Relaxed structures: Im-3m Na(110) on Fm-3m YH2(110)

6 cells of Na(110) on 4 of YH2(110), with [1-1-1] along [1-10]; the film is strained by +1.3% and +1.3% in the plane and −0.9% along its normal. The learned potential PET-MAD placed the film on the substrate, for up to three pairs of terminations. DFT then relaxed up to 6 Å on each side of the interface, with the rest of the substrate held and the rest of the film rigid, and the same atoms of each slab alone.

The interface (H56Na24Y28), relaxed in r2SCAN+rVV10:
108
Lattice="7.342 0 0 0 10.3832 0 0 0 35.84" pbc="T T F"
H 1.843 1.233 6.846
H 5.514 1.233 6.846
H 1.847 3.96 6.847
H 5.518 3.96 6.847
H 1.843 6.424 6.846
H 5.514 6.424 6.846
H 1.847 9.152 6.847
H 5.518 9.152 6.847
Y 0.011 5.189 7.16
Y 3.682 5.189 7.16
Y 0.011 10.381 7.16
Y 3.682 10.381 7.16
H 0.004 1.316 8.816
H 3.675 1.316 8.816
Y 1.84 2.595 8.761
Y 5.511 2.595 8.761
H 0.002 3.877 8.819
H 3.673 3.877 8.819
H 0.004 6.507 8.816
H 3.675 6.507 8.816
Y 1.84 7.787 8.761
Y 5.511 7.787 8.761
H 0.002 9.069 8.819
H 3.673 9.069 8.819
H 1.835 1.317 10.649
H 5.506 1.317 10.649
H 1.835 3.877 10.645
H 5.506 3.877 10.645
H 1.835 6.508 10.649
H 5.506 6.508 10.649
H 1.835 9.068 10.645
H 5.506 9.068 10.645
Y 0.001 -0.001 10.66
Y 3.672 -0.001 10.66
Y 0.001 5.191 10.66
Y 3.672 5.191 10.66
H 0 1.298 12.481
H 3.671 1.298 12.481
Y 1.836 2.596 12.481
Y 5.506 2.596 12.481
H 0 3.894 12.481
H 3.671 3.894 12.481
H 0 6.489 12.481
H 3.671 6.489 12.481
Y 1.836 7.787 12.481
Y 5.506 7.787 12.481
H 0 9.085 12.481
H 3.671 9.085 12.481
Y 3.669 0 14.306
Y 7.34 0 14.306
H 1.834 1.307 14.315
H 5.505 1.307 14.315
H 1.833 3.885 14.314
H 5.504 3.885 14.314
Y 3.669 5.192 14.306
Y 7.34 5.192 14.306
H 1.833 6.498 14.314
H 5.504 6.498 14.314
H 1.834 9.075 14.316
H 5.505 9.075 14.316
H 3.669 1.309 16.153
H 7.34 1.309 16.153
Y 1.833 2.598 16.185
Y 5.504 2.598 16.185
H 3.666 3.889 16.159
H 7.337 3.889 16.159
H 3.666 6.495 16.159
H 7.337 6.494 16.159
Y 1.833 7.785 16.186
Y 5.504 7.785 16.186
H 3.669 9.073 16.152
H 7.34 9.073 16.153
H 1.84 1.239 17.948
H 5.511 1.239 17.948
H 1.818 3.962 17.945
H 5.489 3.962 17.945
Y 3.654 5.193 17.894
Y 7.324 5.193 17.895
Y 0.011 10.381 17.885
Y 3.682 10.381 17.885
H 1.818 6.426 17.952
H 5.489 6.426 17.952
H 1.84 9.14 17.953
H 5.511 9.139 17.953
Na 1.72 2.686 19.831
Na 5.389 2.686 19.831
Na 1.74 7.695 19.861
Na 5.41 7.694 19.862
Na 2.932 0.025 21.425
Na 6.598 0.027 21.422
Na 3.263 5.133 22.068
Na 6.934 5.133 22.051
Na 0.708 8.258 23.34
Na 4.381 8.261 23.346
Na 1.326 2.102 23.382
Na 5.001 2.107 23.387
Na 0.402 3.458 26.142
Na 4.073 3.458 26.142
Na 1.626 6.919 26.142
Na 5.297 6.919 26.142
Na 2.85 10.38 26.142
Na 6.521 10.38 26.142
Na 1.626 1.731 29.071
Na 5.297 1.731 29.071
Na 2.85 5.192 29.071
Na 6.521 5.192 29.071
Na 0.403 8.654 29.071
Na 4.074 8.654 29.071

The strained slab of Im-3m Na(110) alone (Na24), relaxed in r2SCAN+rVV10:
24
Lattice="7.342 0 0 0 10.3832 0 0 0 22.4" pbc="T T F"
Na 0.358 3.419 6.834
Na 5.23 6.922 6.845
Na 4.048 3.456 6.876
Na 1.569 6.895 6.891
Na 6.481 10.343 6.882
Na 2.802 10.374 6.857
Na 1.561 1.718 9.704
Na 5.245 1.71 9.731
Na 2.817 5.158 9.736
Na 6.485 5.169 9.687
Na 0.384 8.636 9.729
Na 4.039 8.616 9.72
Na 0.376 3.454 12.636
Na 4.047 3.454 12.636
Na 1.599 6.915 12.636
Na 5.27 6.915 12.636
Na 2.823 10.376 12.636
Na 6.494 10.376 12.636
Na 1.6 1.727 15.566
Na 5.271 1.727 15.566
Na 2.823 5.188 15.566
Na 6.494 5.188 15.566
Na 0.376 8.649 15.566
Na 4.047 8.649 15.566
